Relaxed point defects in SrLaGaO4 (P212121)

Each is one defect in a periodic cell, named by the atoms that it adds and removes. Nearby atoms may have rearranged, and its site needn't be the most stable one. Unless it was free, the lattice is the bulk crystal's, which may come from another functional.

One interstitial Sr atom (Ga16La16O64Sr17, charge +2), loosely relaxed in r2SCAN:
113
Lattice="0 7.1571 -9.888 0 7.1571 9.888 11.7372 7.1571 0" pbc="T T T"
Ga 11.611 14.311 -9.054
O 1.34 7.38 -7.876
O 10.224 13.924 -7.928
La 3.56 8.832 -7.71
O 4.609 10.859 -7.056
La 8.655 12.508 -6.944
O 7.464 10.22 -6.532
O 1.783 10.228 -6.327
Ga 5.94 11.006 -5.786
Sr 11.639 14.866 -5.655
O 3.612 7.826 -5.645
Sr 6.272 7.864 -5.561
O 8.933 15.145 -5.616
O 0.724 5.451 -5.404
O 6.616 12.656 -5.33
O 9.592 12.428 -4.645
O 3.668 12.379 -4.528
O 5.611 9.999 -4.258
O 11.388 17.107 -4.288
Sr 8.892 10.141 -4.243
Ga 3.109 6.916 -4.079
Sr 3.058 10.066 -4.14
Ga 8.863 14.047 -4.123
O 1.441 7.429 -3.484
O 7.365 7.378 -3.265
O 7.31 14.489 -3.217
La 11.69 12.499 -3.079
La 5.729 12.48 -2.989
O 10.179 14.528 -2.897
O 4.282 14.586 -2.761
O 4.261 7.412 -2.712
O 1.582 3.793 -2.25
O 1.582 10.916 -2.18
O 7.443 10.992 -2.241
La 0.097 1.758 -2.068
La 0.071 8.893 -2.041
La 5.958 8.929 -1.948
La 5.931 16.094 -1.939
O 10.228 18.021 -1.792
O 10.28 10.969 -1.719
O 4.436 10.917 -1.626
O 4.424 3.87 -1.479
Sr 8.615 13.773 -0.956
Ga 2.757 3.411 -0.856
Ga 2.819 10.481 -0.853
Ga 8.647 10.514 -0.931
Ga 8.686 17.673 -0.86
O 0.259 6.575 -0.78
Sr 8.691 6.602 -0.808
O 6.176 6.462 -0.723
Sr 2.842 6.574 -0.675
O 6.137 13.534 -0.715
Sr 2.855 13.717 -0.708
O 0.278 13.286 -0.61
O 2.237 1.708 -0.363
O 7.991 8.884 -0.38
O 8.031 15.999 -0.401
O 2.1 8.865 -0.299
O 10.87 8.774 0.187
O 10.91 16.247 0.314
O 5.115 9.065 0.43
Sr 11.043 11.908 0.457
O 5.273 16.194 0.498
O 8.568 11.571 0.615
Sr 5.817 4.292 0.664
O 2.247 4.391 0.682
O 2.69 11.501 0.708
O 8.462 18.697 0.678
Ga 5.807 7.408 0.832
Ga 0.029 7.562 0.819
Sr 0.083 11.185 0.8
Sr 5.655 11.401 0.751
Ga 5.928 14.499 0.834
Sr 0.849 2.57 1.468
O 4.271 6.605 1.522
O 4.363 13.772 1.587
O 10.248 13.902 1.646
La 8.927 16.134 1.931
O 7.203 7.196 2.01
O 1.359 7.253 2.035
La 3.105 8.969 2
La 8.854 8.979 1.955
O 7.27 14.296 2.056
O 10.653 10.694 2.726
O 10.389 17.868 2.872
La 2.831 5.427 2.993
O 4.509 10.784 2.989
La 2.841 12.547 3.01
La 8.697 12.573 2.986
O 1.55 10.291 3.191
O 7.437 10.369 3.211
Ga 0.034 10.957 4.05
Ga 0.113 3.81 4.145
Ga 5.936 11.021 4.127
Sr 0.083 7.766 4.169
O 3.324 7.868 4.237
O 9.12 15.024 4.247
Sr 6.108 7.844 4.256
O 0.723 5.486 4.539
O 6.625 12.651 4.61
O 9.567 12.371 5.275
O 3.638 12.364 5.381
Sr 3.047 10.068 5.646
O 11.475 17.11 5.588
O 5.65 9.985 5.658
Ga 3.062 6.901 5.821
Sr 8.855 10.132 5.802
Ga 8.958 14.031 5.818
O 1.444 7.347 6.601
La 11.654 12.441 6.92
La 5.752 12.514 6.942
O 10.207 14.486 7.116
O 7.373 11.012 7.792

One interstitial La atom (Ga16La17O64Sr16, charge +3), loosely relaxed in r2SCAN:
113
Lattice="0 7.1571 -9.888 0 7.1571 9.888 11.7372 7.1571 0" pbc="T T T"
Ga 0.085 7.363 -9.128
O 1.591 7.117 -8.082
O 10.5 13.944 -7.947
La 2.992 9.147 -7.841
O 7.314 10.499 -7.203
La 8.819 12.548 -7.016
O 4.456 10.667 -6.696
Ga 6.101 11.014 -5.906
Sr 0.082 7.637 -5.796
O 8.935 14.928 -5.664
O 2.778 7.946 -5.63
O 6.709 12.655 -5.364
O 0.836 5.421 -5.195
O 3.674 12.772 -4.68
O 9.588 12.324 -4.642
Sr 3.401 9.993 -4.397
O 5.991 10.008 -4.332
O 11.594 16.787 -4.27
Ga 2.907 6.954 -4.051
Sr 8.948 10.11 -4.069
Ga 8.866 13.918 -4.081
O 7.306 14.411 -3.183
O 4.27 7.774 -3.096
La 5.82 12.512 -3.051
O 7.243 7.266 -3.024
O 1.47 7.082 -2.937
La 11.572 12.397 -2.921
Sr 2.098 12.698 -2.835
O 10.087 14.31 -2.717
O 4.262 14.41 -2.551
O 3.973 10.961 -2.131
La 5.95 16.166 -2.051
O 9.78 17.406 -2.126
La 0.12 1.683 -1.966
La 5.884 8.972 -1.973
O 1.416 3.833 -1.914
La 0.001 8.691 -1.899
O 10.173 10.692 -1.9
O 7.285 11.158 -1.864
O 1.039 10.886 -1.646
Ga 2.862 3.316 -0.877
O 0.391 13.609 -0.854
Sr 2.806 6.577 -0.816
Ga 2.729 10.469 -0.824
Ga 8.705 10.501 -0.842
Sr 8.58 13.697 -0.786
Ga 8.574 17.586 -0.759
O 5.635 6.526 -0.73
Sr 8.302 6.534 -0.723
O 5.945 13.567 -0.525
O 0.247 6.347 -0.392
O 2.245 1.655 -0.342
O 8.021 8.879 -0.341
O 2.236 8.827 -0.196
La 3.429 13.953 -0.246
O 7.844 15.963 -0.186
O 5.002 16.238 0.273
O 11.098 9.038 0.409
O 5.154 9.201 0.387
O 10.982 16.124 0.479
O 9.241 18.793 0.456
O 2.988 11.709 0.555
Sr 5.656 4.251 0.721
O 3.024 4.37 0.661
O 8.856 11.551 0.69
Ga 5.762 7.51 0.833
Sr 0.037 11.274 0.855
Sr 6.011 11.396 0.894
Sr 11.58 11.369 0.877
Ga 6.057 14.828 0.878
Ga 0.074 7.423 1.108
O 7.354 7.036 1.684
La 9.05 8.941 1.906
O 4.515 14.2 1.938
O 4.487 6.891 2.022
O 7.388 14.27 1.992
La 3.201 9.128 2.081
La 9.058 16.088 2.05
O 10.445 13.922 2.224
O 1.48 7.301 2.342
La 2.901 5.476 2.945
O 4.61 10.978 2.927
O 7.387 10.277 3.026
O 1.553 10.553 3.001
La 8.735 12.529 3.036
O 10.378 17.854 2.991
O 1.464 3.489 3.077
La 2.93 12.663 3.053
O 10.344 10.663 3.168
Sr 6.265 7.813 3.985
Ga 0.077 10.996 4.076
Ga 6.012 10.991 4.103
Sr 6.063 14.93 4.121
Ga 0.074 3.74 4.296
O 3.899 8.6 4.396
Sr 11.678 14.762 4.445
O 8.823 15.155 4.382
O 6.619 12.687 4.53
O 0.528 5.291 5.224
O 3.73 12.527 5.371
Sr 8.877 9.907 5.481
O 9.28 12.344 5.472
O 11.599 17.12 5.596
Ga 3.424 7.447 5.667
O 6.238 10.074 5.702
Sr 2.648 10.391 5.755
Ga 8.74 14.076 5.873
O 1.714 7.857 6.259
La 5.705 12.497 6.871
O 10.144 14.508 7.036
La 10.889 12.18 7.228
O 4.236 10.74 7.821
O 7.064 11.26 8.426

One interstitial Ga atom (Ga17La16O64Sr16, charge +3), loosely relaxed in r2SCAN:
113
Lattice="0 7.1571 -9.888 0 7.1571 9.888 11.7372 7.1571 0" pbc="T T T"
Ga 11.645 14.616 -9.004
La 2.95 8.925 -7.951
O 1.317 7.21 -7.862
O 10.26 14.073 -7.893
O 5.003 10.374 -7.257
La 8.7 12.631 -6.947
O 7.55 10.217 -6.76
O 1.681 10.333 -6.553
Ga 5.995 10.95 -5.797
Sr 0.028 7.731 -5.723
O 3.222 7.858 -5.697
O 8.907 15.14 -5.538
Sr 5.773 7.725 -5.429
O 6.655 12.578 -5.358
O 0.8 5.487 -5.297
O 3.706 12.317 -4.645
O 9.572 12.444 -4.556
O 5.601 9.968 -4.301
O 11.533 17.082 -4.263
Ga 2.988 6.834 -4.157
Sr 2.935 10.072 -4.143
Sr 8.972 10.131 -4.089
Ga 8.856 14.061 -4.024
O 7.321 7.367 -3.292
O 1.461 7.305 -3.241
O 7.268 14.461 -3.159
La 5.765 12.421 -2.954
La 11.593 12.493 -2.978
O 4.329 7.375 -2.948
O 4.291 14.434 -2.723
O 10.096 14.603 -2.729
O 1.524 3.842 -2.179
O 7.412 10.904 -2.204
O 1.513 11.032 -2.092
La 0.097 1.75 -1.955
La 0.103 8.903 -1.973
La 5.905 8.886 -1.972
La 5.874 16.052 -2.049
O 4.37 10.891 -1.677
O 10.256 10.883 -1.731
O 10.201 17.941 -1.682
Ga 2.74 3.314 -0.908
Sr 2.763 6.538 -0.949
Ga 8.661 10.537 -0.877
O 6.083 6.504 -0.753
Sr 8.694 6.728 -0.757
Ga 2.783 10.452 -0.839
Sr 2.657 13.572 -0.796
O 0.241 6.363 -0.701
Sr 8.729 13.844 -0.651
Ga 8.623 17.778 -0.713
O 6.268 13.383 -0.619
O 0.088 13.57 -0.648
O 2.188 8.75 -0.443
O 7.908 8.958 -0.264
O 7.978 16.262 0.228
O 10.96 9.083 0.349
O 5.027 9.024 0.378
O 5.263 16.176 0.395
O 11.114 16.194 0.436
Sr 5.281 4.537 0.461
O 8.632 11.604 0.647
Sr 11.531 18.599 0.636
O 2.737 4.306 0.674
O 2.409 11.365 0.743
Sr 11.38 11.443 0.69
O 8.689 18.991 0.654
Ga 0.026 7.356 0.835
Sr 5.971 11.15 0.792
Ga 5.621 14.312 0.77
Ga 5.837 7.454 0.856
O 4.025 13.799 1.405
O 10.178 13.826 1.614
O 4.377 6.602 1.68
Ga 6.58 16.527 1.721
La 3.034 8.967 1.947
O 7.231 7.244 2.02
La 8.927 9.021 2.028
O 1.358 7.151 2.071
O 6.839 14.688 2.179
La 9.451 16.088 2.194
O 4.501 10.761 2.863
La 2.771 12.509 2.918
O 10.508 18.046 2.898
La 2.764 5.433 2.966
O 7.344 10.432 3.025
O 10.401 10.8 2.957
La 8.729 12.543 3.07
O 1.632 10.183 3.434
Ga 0.092 3.804 4.11
Ga 0.116 10.999 4.138
Ga 5.887 10.985 4.052
Sr 6.036 7.752 4.194
O 3.237 7.826 4.273
O 9.307 15.013 4.27
Sr 0.377 7.848 4.353
O 0.695 5.475 4.594
O 6.608 12.609 4.559
O 3.74 12.365 5.267
O 9.469 12.354 5.412
O 5.661 9.926 5.578
Sr 3.02 10.107 5.666
O 11.484 17.143 5.651
Ga 3.073 6.815 5.831
Ga 8.938 14.074 5.834
Sr 8.953 10.057 5.887
O 1.459 7.269 6.645
La 5.798 12.461 6.855
La 11.569 12.462 6.911
O 10.162 14.585 7.123
O 7.34 10.863 7.854
O 4.357 10.904 8.149
O 2.21 8.777 9.456

One interstitial Ga atom (Ga17La16O64Sr16, charge +1), loosely relaxed in r2SCAN:
113
Lattice="0 7.1571 -9.888 0 7.1571 9.888 11.7372 7.1571 0" pbc="T T T"
Ga 11.648 14.533 -9.037
O 1.37 7.095 -7.939
La 2.912 8.885 -7.884
O 10.314 14.09 -7.822
Ga 5.877 9.377 -7.443
O 7.064 10.842 -7.254
La 8.696 12.628 -6.972
O 4.464 10.757 -6.946
Ga 5.785 11.31 -5.713
Sr 11.73 14.825 -5.718
O 2.911 7.982 -5.579
O 8.775 15.191 -5.537
O 0.754 5.39 -5.298
Sr 5.814 7.597 -5.225
O 6.739 12.77 -5.223
O 3.862 12.417 -4.701
O 9.595 12.458 -4.619
O 5.818 10.062 -4.343
O 11.693 16.993 -4.341
Ga 2.971 6.909 -4.063
Sr 3.085 10.156 -4.095
Sr 8.952 10.169 -4.142
Ga 8.861 14.065 -4.059
O 7.344 7.245 -3.108
O 1.488 7.133 -3.024
O 4.35 7.587 -2.984
La 11.61 12.437 -2.973
O 7.411 14.405 -2.969
O 4.371 14.681 -2.973
La 5.796 12.553 -2.891
O 10.239 14.556 -2.894
O 1.573 3.776 -2.162
O 1.561 10.98 -2.135
La 0.144 1.696 -2.025
La 0.083 8.877 -1.995
O 10.26 10.705 -1.96
O 7.431 11.105 -2.014
La 5.986 8.981 -1.924
O 4.371 10.838 -1.856
La 6.019 16.071 -1.914
O 10.249 17.888 -1.939
Ga 2.839 3.321 -0.889
Sr 8.676 6.6 -0.87
Ga 2.841 10.457 -0.887
Ga 8.78 10.48 -0.888
Sr 2.712 6.574 -0.832
Sr 2.82 13.646 -0.81
Sr 8.656 13.706 -0.757
Ga 8.77 17.681 -0.841
O 5.945 6.514 -0.706
O 5.758 13.617 -0.714
O 0.04 6.281 -0.602
O 0.104 13.44 -0.63
O 2.137 8.83 -0.38
O 8.03 8.866 -0.385
O 8.079 16.05 -0.326
O 11.016 9.012 0.29
O 5.081 9.131 0.383
O 10.935 16.162 0.369
O 2.867 4.462 0.571
Sr 5.49 4.514 0.616
O 2.878 11.49 0.644
O 9.018 11.501 0.627
O 5.264 16.322 0.552
O 9.013 18.838 0.574
Sr 11.582 11.299 0.808
Sr 11.588 18.455 0.803
Ga 5.817 7.521 0.867
Sr 5.591 11.438 0.855
Ga 5.802 14.49 0.93
Ga 11.655 14.542 0.882
O 7.457 13.959 1.546
O 4.338 13.774 1.803
O 4.448 6.777 1.899
O 1.434 7.125 1.892
O 7.283 7.201 1.917
La 8.913 9.031 1.948
La 3.016 8.985 1.961
La 8.952 16.076 1.992
O 10.367 14.062 2.145
O 1.391 3.273 2.828
O 7.208 10.425 2.83
La 2.761 5.42 2.898
O 1.333 10.391 2.859
La 2.751 12.511 2.982
La 8.692 12.536 2.953
O 4.373 10.669 3.135
O 10.3 10.682 3.069
O 10.214 17.831 3.059
Ga 0.088 3.775 4.068
Sr 0.189 7.697 4.15
Sr 6.057 7.842 4.14
Ga 0.016 10.925 4.063
Ga 5.938 10.971 4.075
O 2.913 7.953 4.267
O 8.689 15.19 4.293
O 0.845 5.383 4.593
O 6.723 12.538 4.623
O 3.764 12.472 5.32
O 9.623 12.476 5.286
O 11.627 16.977 5.536
O 5.84 9.927 5.613
Sr 3.188 10.104 5.742
Ga 3.068 6.876 5.765
Sr 8.962 10.175 5.757
Ga 8.882 14.095 5.784
O 1.546 7.118 6.791
La 11.637 12.455 6.916
La 5.793 12.46 6.951
O 10.194 14.584 7.02
O 7.416 11.087 7.881
O 4.432 10.837 8.118
O 2.286 8.801 9.529

One interstitial Ga atom (Ga17La16O64Sr16, charge +2, atomic moments summing to 0.7 μB), loosely relaxed in r2SCAN:
113
Lattice="0 7.1571 -9.888 0 7.1571 9.888 11.7372 7.1571 0" pbc="T T T"
Ga 11.621 14.566 -9.027
O 1.309 7.124 -7.89
La 2.863 8.911 -7.911
O 10.241 14.059 -7.894
Ga 5.889 9.302 -7.509
O 7.18 10.545 -7.055
O 4.517 10.794 -7.028
La 8.666 12.615 -6.976
Ga 5.765 11.218 -5.695
Sr 11.667 14.812 -5.717
O 3.032 7.963 -5.614
O 8.857 15.218 -5.563
O 0.811 5.421 -5.277
Sr 5.732 7.555 -5.253
O 6.734 12.68 -5.251
O 3.858 12.395 -4.682
O 9.637 12.503 -4.657
O 11.651 17.008 -4.36
O 5.688 9.978 -4.339
Sr 8.995 10.202 -4.154
Ga 2.968 6.885 -4.095
Sr 3.054 10.146 -4.09
Ga 8.883 14.097 -4.086
O 7.352 7.279 -3.197
O 1.485 7.191 -3.082
O 7.38 14.42 -3.073
La 11.641 12.459 -2.967
O 4.34 7.485 -2.945
La 5.837 12.494 -2.88
O 10.222 14.566 -2.866
O 4.37 14.502 -2.743
O 1.607 3.797 -2.21
O 7.462 10.955 -2.172
O 1.58 10.986 -2.136
La 0.143 1.734 -1.996
La 0.1 8.901 -2.004
La 5.986 8.926 -1.956
La 6.061 16.065 -1.96
O 10.279 10.793 -1.86
O 10.259 17.93 -1.922
O 4.403 10.855 -1.773
Ga 2.825 3.32 -0.908
Sr 2.757 6.569 -0.873
Ga 2.84 10.427 -0.874
Ga 8.732 10.495 -0.888
Ga 8.767 17.664 -0.859
Sr 8.703 6.605 -0.826
Sr 2.73 13.609 -0.781
Sr 8.813 13.746 -0.817
O 6.041 6.479 -0.715
O 0.118 6.323 -0.634
O 6.236 13.438 -0.607
O 0.122 13.472 -0.619
O 2.136 8.792 -0.386
O 8.007 8.874 -0.35
O 8.112 16.013 -0.337
O 10.997 9.054 0.325
O 5.044 9.07 0.353
O 11.013 16.222 0.372
O 2.831 4.437 0.569
Sr 5.429 4.504 0.587
O 8.817 11.575 0.614
O 5.326 16.272 0.572
O 8.916 18.778 0.605
O 2.746 11.432 0.671
Sr 5.636 11.302 0.83
Sr 11.497 11.368 0.808
Ga 5.76 14.408 0.835
Sr 11.636 18.507 0.816
Ga 5.808 7.485 0.852
Ga 11.68 14.569 0.853
O 4.194 13.782 1.533
O 4.376 6.713 1.773
O 10.186 13.976 1.827
O 1.327 7.167 2.035
O 7.22 7.205 1.983
La 3.001 8.964 1.974
La 8.879 9.04 1.974
La 9.062 16.176 1.974
O 7.036 14.628 2.185
O 1.368 3.293 2.845
O 7.209 10.475 2.826
La 2.743 5.426 2.916
La 2.757 12.517 2.946
O 1.41 10.367 2.988
O 10.25 10.781 3.043
La 8.639 12.597 2.971
O 10.302 17.931 3.017
O 4.393 10.7 3.059
Ga 0.046 3.806 4.058
Ga 5.915 10.95 4.076
Ga 0.048 10.966 4.097
Sr 0.073 7.704 4.224
Sr 5.965 7.767 4.172
O 3.182 7.941 4.311
O 9.09 15.223 4.299
O 0.82 5.4 4.603
O 6.713 12.513 4.638
O 9.628 12.504 5.243
O 3.794 12.468 5.269
O 5.771 9.886 5.6
O 11.607 17.034 5.579
Sr 3.11 10.139 5.675
Sr 8.984 10.202 5.739
Ga 3.118 6.87 5.83
Ga 8.941 14.133 5.796
O 1.528 7.188 6.727
La 5.809 12.446 6.942
La 11.65 12.467 6.918
O 10.211 14.56 7.091
O 7.433 11.017 7.816
O 4.462 10.828 8.162
O 2.259 8.802 9.505

O in place of one Sr atom (Ga16La16O65Sr15, charge -2), loosely relaxed in r2SCAN:
112
Lattice="0 7.1571 -9.888 0 7.1571 9.888 11.7372 7.1571 0" pbc="T T T"
Ga 11.669 14.57 -9.002
O 1.55 7.029 -8.235
O 10.158 13.884 -8.178
La 3.001 8.969 -7.882
O 7.238 10.49 -7.036
O 4.417 10.758 -6.886
La 8.652 12.617 -6.899
Ga 5.914 10.986 -5.83
Sr 5.83 7.679 -5.686
O 3.226 8.153 -5.552
O 8.607 15.182 -5.565
O 6.636 12.603 -5.282
O 1.166 6.194 -5.244
O 1.142 4.739 -4.909
O 3.736 12.494 -4.611
O 9.629 12.505 -4.562
O 5.812 9.906 -4.337
O 11.646 17.226 -4.162
Ga 2.915 6.968 -4.136
Sr 3.117 10.186 -4.114
Sr 8.968 10.199 -4.142
Ga 8.9 14.135 -4.069
O 7.35 14.328 -3.052
O 7.349 7.169 -3.011
La 5.763 12.475 -2.954
O 4.356 7.474 -2.9
La 11.636 12.64 -2.942
O 1.616 7.244 -2.81
O 4.32 14.57 -2.822
O 10.124 14.715 -2.787
O 1.498 3.864 -2.123
O 7.436 11.02 -2.09
La 0.111 1.751 -1.987
La 5.995 8.903 -1.998
La 0.136 8.954 -1.965
O 1.564 11.091 -2.005
La 5.958 16.056 -1.994
O 4.385 10.742 -1.924
O 10.263 10.785 -1.933
O 10.249 18.023 -1.778
Ga 2.824 3.392 -0.893
Ga 8.762 10.505 -0.878
Ga 8.669 17.642 -0.901
Sr 2.958 6.681 -0.803
Ga 2.898 10.504 -0.847
Sr 2.684 13.727 -0.784
Sr 8.654 13.753 -0.816
Sr 8.748 6.599 -0.732
O 0.05 13.537 -0.683
O 5.858 6.303 -0.594
O 5.989 13.45 -0.602
O 11.671 13.478 -0.591
O 2.161 1.752 -0.384
O 2.142 8.907 -0.302
O 8.05 8.889 -0.325
O 7.979 16.017 -0.348
O 5.055 9.019 0.316
O 10.991 9.062 0.396
O 5.08 16.173 0.368
O 10.908 16.205 0.368
O 2.96 4.507 0.576
O 3.139 11.603 0.607
O 8.906 11.605 0.609
O 8.672 18.716 0.604
Sr 5.715 4.152 0.811
Sr 5.687 11.318 0.814
Sr 11.565 11.356 0.828
Sr 11.407 18.568 0.754
Ga 5.775 7.415 0.888
Ga 5.794 14.55 0.877
Ga 11.619 14.587 0.891
O 1.372 7.148 1.945
O 7.26 7.175 1.934
O 7.284 14.306 1.943
La 2.99 9.011 2.007
La 8.957 8.986 2.024
La 8.842 16.156 1.993
O 4.426 6.917 2.078
O 4.489 13.983 2.07
O 10.294 14.037 2.097
O 1.262 10.547 2.625
O 1.384 3.332 2.771
O 7.213 10.459 2.813
La 2.802 12.603 2.925
La 2.8 5.415 2.95
La 8.644 12.566 2.974
O 10.206 17.926 3.041
O 4.373 10.699 3.077
O 10.263 10.717 3.117
Ga 0.024 10.708 3.978
Ga 0.109 3.681 4.074
Sr 5.991 7.742 4.147
Ga 5.915 10.967 4.066
Sr 0.004 7.513 4.152
O 2.871 8.08 4.351
O 8.753 15.215 4.358
O 0.843 5.34 4.579
O 6.679 12.57 4.596
O 3.828 12.545 5.281
O 9.618 12.532 5.269
O 11.564 16.78 5.433
O 5.734 9.863 5.54
Sr 9.07 10.175 5.732
Ga 3.009 6.957 5.82
Sr 3.094 10.267 5.753
Ga 8.857 14.118 5.847
O 1.47 7.178 6.811
La 5.748 12.492 6.921
La 11.637 12.474 6.917
O 10.163 14.61 7.08
O 7.416 10.941 7.692
O 4.366 10.789 7.997

O in place of one Sr atom (Ga16La16O65Sr15, charge -4), loosely relaxed in r2SCAN:
112
Lattice="0 7.1571 -9.888 0 7.1571 9.888 11.7372 7.1571 0" pbc="T T T"
Ga 11.625 14.581 -8.961
O 1.474 6.886 -8.235
O 10.105 13.983 -8.105
La 2.981 8.863 -7.886
O 7.219 10.547 -7.129
O 4.376 10.655 -6.852
La 8.634 12.625 -6.937
Ga 5.922 10.965 -5.878
O 3.169 7.789 -5.704
O 8.597 15.259 -5.557
O 6.528 12.639 -5.361
O 1.06 5.169 -5.178
O 9.571 12.507 -4.666
O 3.609 12.445 -4.591
O 5.86 9.899 -4.383
Sr 3.155 9.985 -4.221
Sr 9.057 10.193 -4.158
O 11.409 17.368 -4.193
Ga 8.941 14.156 -4.103
Ga 2.981 6.95 -4.025
O 4.601 7.553 -3.231
O 1.773 8.152 -3.201
O 7.367 14.313 -3.094
La 0.089 5.386 -2.98
La 5.731 12.46 -3.026
O 2.557 5.575 -2.884
O 7.404 7.06 -2.84
O 4.307 14.48 -2.809
O 10.199 14.538 -2.79
La 0.042 9.024 -2.089
O 7.397 10.993 -2.131
La 6.035 8.896 -2.022
O 4.301 10.679 -2.013
O 10.236 10.818 -1.963
La 5.928 16.007 -2.016
La 0.025 1.673 -1.948
O 1.281 3.62 -1.868
O 10.109 18.091 -1.87
O 1.404 11.233 -1.791
Ga 2.845 10.456 -0.891
Ga 8.745 10.532 -0.916
Sr 8.653 13.737 -0.891
Ga 8.632 17.662 -0.876
Ga 2.792 3.278 -0.85
Sr 2.842 6.64 -0.751
Sr 2.605 13.607 -0.807
O 0.184 6.387 -0.659
Sr 8.856 6.604 -0.743
O 11.577 20.757 -0.682
O 5.593 6.25 -0.586
O 6.045 13.427 -0.647
O 7.998 16.002 -0.363
O 2.207 1.613 -0.286
O 2.069 8.906 -0.273
O 8.093 8.898 -0.348
O 5.062 8.997 0.258
O 10.889 16.233 0.327
O 11.006 9.099 0.435
O 5.098 16.15 0.373
O 2.922 4.425 0.603
O 3.139 11.537 0.587
O 8.885 11.643 0.554
O 8.735 18.744 0.613
Sr 11.538 18.525 0.692
Sr 5.646 4.117 0.797
Sr 5.667 11.298 0.836
Sr 11.629 11.381 0.755
Ga 5.821 14.52 0.833
Ga 11.689 14.649 0.828
Ga 5.702 7.381 0.881
O 1.392 7.12 1.933
O 7.228 7.199 1.874
O 7.284 14.321 1.937
La 2.993 8.996 2.004
La 8.922 9.038 2.019
O 4.51 13.87 1.959
O 10.33 14.099 2.016
La 8.859 16.175 1.976
O 4.403 6.903 2.131
O 1.275 10.469 2.667
O 1.415 3.249 2.894
O 7.21 10.572 2.878
La 2.817 12.545 2.926
La 8.678 12.617 2.919
La 2.77 5.375 2.997
O 4.449 10.562 2.964
O 10.29 10.796 2.95
O 10.232 17.915 3.04
Ga 0.034 3.738 4.045
Ga 0.064 10.943 4.002
Sr 0.052 7.673 4.141
Sr 6.004 7.855 4.112
Ga 5.794 11.145 4.143
Sr 5.774 14.698 4.211
O 8.68 15.233 4.347
O 2.816 8.124 4.408
O 0.762 5.423 4.487
O 6.932 12.569 4.741
O 4.27 12.377 4.91
O 9.652 12.571 5.195
O 11.644 16.979 5.475
O 5.888 9.903 5.561
Sr 8.718 10.366 5.672
Ga 2.971 6.96 5.831
Sr 2.882 10.481 5.813
Ga 8.75 14.07 5.798
O 1.443 7.159 6.845
La 11.562 12.489 6.829
O 10.13 14.661 6.927
La 5.636 12.483 6.991
O 7.272 10.981 7.845
O 4.282 10.597 7.967

O in place of one Sr atom (Ga16La16O65Sr15, charge -1, atomic moments summing to 0.9 μB), loosely relaxed in r2SCAN:
112
Lattice="0 7.1571 -9.888 0 7.1571 9.888 11.7372 7.1571 0" pbc="T T T"
Ga 11.678 14.561 -8.976
O 1.539 7.019 -8.159
O 10.165 13.861 -8.165
La 3.007 8.978 -7.878
O 7.239 10.459 -7.025
O 4.421 10.771 -6.885
La 8.646 12.61 -6.906
Ga 5.918 10.986 -5.828
O 8.626 15.158 -5.552
O 3.321 8.175 -5.536
O 6.653 12.596 -5.289
O 0.998 6.339 -5.243
O 1.032 4.97 -5.016
O 3.75 12.52 -4.628
O 9.618 12.469 -4.545
O 5.842 9.914 -4.321
O 11.632 17.212 -4.16
Ga 3.06 7.018 -4.119
Sr 3.093 10.244 -4.142
Sr 8.904 10.178 -4.112
Ga 8.898 14.113 -4.052
O 7.336 14.341 -3.058
O 1.569 7.17 -3.006
O 7.335 7.196 -3.037
La 5.761 12.493 -2.963
O 4.343 7.433 -2.798
La 11.556 12.564 -2.846
O 4.297 14.579 -2.806
O 10.118 14.632 -2.732
O 1.508 3.852 -2.148
O 7.421 11.031 -2.057
La 0.104 1.724 -1.965
La 0.112 8.943 -2
La 5.984 8.913 -1.975
O 1.556 11.075 -2.015
La 5.946 16.066 -2.01
O 4.373 10.748 -1.946
O 10.247 10.76 -1.901
O 10.247 17.986 -1.791
Ga 2.828 3.369 -0.901
Ga 2.896 10.482 -0.868
Ga 8.665 17.641 -0.905
Sr 2.873 6.609 -0.817
Ga 8.742 10.499 -0.848
Sr 2.701 13.72 -0.785
Sr 8.577 13.733 -0.801
Sr 8.71 6.601 -0.716
O 0.072 13.54 -0.666
O 0.081 6.31 -0.584
O 5.924 6.286 -0.584
O 5.977 13.446 -0.611
O 2.151 1.739 -0.376
O 2.146 8.868 -0.356
O 7.958 16.023 -0.357
O 8.029 8.888 -0.298
O 5.055 9.022 0.326
O 5.064 16.177 0.35
O 10.996 9.056 0.419
O 10.933 16.198 0.353
O 2.958 4.48 0.575
O 3.11 11.567 0.61
O 8.898 11.612 0.622
O 8.682 18.711 0.601
Sr 11.417 18.567 0.734
Sr 5.719 4.143 0.814
Sr 5.713 11.309 0.811
Ga 5.78 7.413 0.884
Sr 11.571 11.344 0.871
Ga 5.799 14.562 0.856
Ga 11.651 14.587 0.889
O 7.256 7.161 1.946
O 7.303 14.303 1.903
O 1.39 7.181 1.969
La 3.01 9.009 1.991
La 8.966 8.959 2.045
O 4.502 13.982 2.046
La 8.856 16.15 1.971
O 4.423 6.919 2.068
O 10.321 14.032 2.083
O 1.299 10.582 2.724
O 1.4 3.336 2.806
O 7.246 10.456 2.83
La 2.806 5.427 2.947
La 2.864 12.597 2.903
O 4.405 10.705 3.045
La 8.665 12.574 2.971
O 10.2 17.92 2.998
O 10.268 10.724 3.109
Ga 11.711 17.882 3.976
Ga 0.102 3.687 4.084
Sr 5.998 7.738 4.147
Ga 5.932 10.97 4.057
Sr 5.944 14.899 4.14
Sr 0.024 7.535 4.179
O 2.881 8.093 4.349
O 8.761 15.207 4.354
O 0.839 5.345 4.589
O 6.662 12.589 4.584
O 3.774 12.536 5.255
O 9.604 12.517 5.277
O 5.724 9.878 5.537
O 11.588 16.872 5.465
Sr 9.044 10.167 5.716
Sr 3.078 10.254 5.737
Ga 3.003 6.969 5.818
Ga 8.857 14.106 5.845
O 1.462 7.187 6.801
La 5.766 12.493 6.916
La 11.629 12.47 6.918
O 10.152 14.601 7.085
O 7.425 10.956 7.681
O 4.358 10.799 7.978
